Relaxed structures: AlAs0.5P0.5/In0.125Al0.875As0.125P0.875 on GaP(001)

Each layer is strained to the substrate's lattice, and an alloy is one quasirandom cell.

Bulk In0.125Al0.875As0.125P0.875, strained in its (001) plane (14 Al, 2 As, 2 In and 14 P atoms), relaxed in r2SCAN+rVV10:
32
Lattice="7.6863 0 0 0 7.6863 0 0 0 11.2801" pbc="T T T"
Al 3.871 0.022 0.734
Al 0.01 3.86 0.724
In 7.663 7.663 0.692
Al 3.832 3.822 0.767
P 1.909 3.849 2.145
P 5.774 3.84 2.128
P 5.68 0.005 2.219
As 2.009 7.684 2.241
Al 5.75 5.746 3.55
Al 5.757 1.942 3.558
Al 1.924 1.984 3.597
Al 1.928 5.705 3.586
P 7.677 1.93 4.948
P 3.837 5.746 4.945
P 0 5.757 4.927
P 3.849 1.938 4.966
Al 0.014 3.85 6.32
Al 3.832 3.855 6.329
Al 0.018 7.68 6.313
Al 3.825 7.673 6.32
P 5.762 3.931 7.633
P 1.918 0.01 7.742
P 1.93 3.833 7.723
P 5.769 7.601 7.651
Al 1.941 1.935 9.143
In 5.745 1.939 9.133
Al 5.788 5.748 9.091
Al 1.902 5.751 9.102
P 7.681 5.656 10.473
P 0.094 2.025 10.565
As 3.853 5.759 10.564
P 3.752 1.928 10.655

A superlattice of the two layers (45 Al, 17 As, 3 In and 31 P atoms), relaxed in r2SCAN:
96
Lattice="7.6863 0 0 0 7.6863 0 0 0 33.9737" pbc="T T T"
Al 3.842 0.005 0.642
Al 3.821 3.84 0.732
Al 0.018 3.854 0.714
Al 7.681 7.678 0.654
P 1.918 3.853 2.113
As 1.924 7.678 2.113
As 5.756 7.679 2.121
As 5.765 3.85 2.16
Al 1.919 1.969 3.517
Al 5.764 1.913 3.585
Al 1.956 5.719 3.551
Al 5.725 5.773 3.615
As 0.02 1.935 5.015
As 3.821 1.934 5.012
As 0.017 5.753 5.009
P 3.821 5.751 4.996
Al 3.839 3.892 6.446
Al 3.793 7.636 6.402
Al 0.001 3.847 6.496
Al 0.05 7.684 6.452
P 1.935 3.859 7.844
P 5.749 3.86 7.843
P 1.936 7.67 7.843
As 5.751 7.672 7.839
Al 1.963 1.92 9.19
Al 5.722 1.966 9.236
Al 1.921 5.765 9.235
Al 5.767 5.722 9.282
As 0.017 1.933 10.64
P 3.826 1.927 10.621
P 0.018 5.751 10.635
P 3.827 5.76 10.62
Al 3.79 3.846 11.99
Al 0.004 7.636 12.04
Al 3.842 7.684 11.984
Al 0.058 3.892 12.076
As 5.73 3.862 13.423
P 1.963 3.863 13.463
As 1.944 7.67 13.487
As 5.746 7.667 13.479
Al 5.743 1.949 14.882
Al 1.952 1.976 14.868
Al 2 5.713 14.925
Al 5.694 5.736 14.942
As 0.003 2.043 16.279
As 0.004 5.645 16.284
As 3.849 1.936 16.382
P 3.847 5.747 16.404
In 7.654 0.003 17.813
Al 3.851 3.875 17.847
Al 3.884 7.651 17.796
Al 7.682 3.843 17.877
P 1.93 3.84 19.235
As 2.029 0.004 19.317
P 5.758 3.847 19.253
P 5.663 7.68 19.321
Al 5.739 1.934 20.655
Al 1.943 1.979 20.688
Al 1.93 5.708 20.666
Al 5.75 5.75 20.664
P 7.68 1.927 22.021
P 3.829 5.748 22.041
P 0.009 5.758 22.018
P 3.847 1.935 22.072
Al 0.016 3.845 23.4
Al 3.83 3.857 23.422
Al 0.021 7.683 23.396
Al 3.822 7.67 23.415
P 5.766 3.93 24.715
P 5.772 7.601 24.733
P 1.915 0.011 24.828
P 1.926 3.831 24.809
Al 1.938 1.933 26.227
In 5.745 1.938 26.216
Al 5.789 5.748 26.168
Al 1.899 5.752 26.182
P 7.68 5.658 27.548
P 0.094 2.021 27.647
As 3.851 5.762 27.638
P 3.749 1.925 27.734
Al 3.869 0.021 29.094
Al 3.827 3.824 29.115
Al 0.013 3.863 29.072
In 7.664 7.658 29.054
P 5.774 3.84 30.461
P 1.907 3.858 30.494
P 5.678 0.006 30.578
As 2.009 7.677 30.605
Al 1.917 1.991 31.937
Al 5.759 1.956 31.898
Al 5.744 5.734 31.887
Al 1.931 5.698 31.955
P 7.674 1.945 33.292
P 3.846 1.961 33.29
P 3.854 5.727 33.304
P 7.667 5.744 33.273
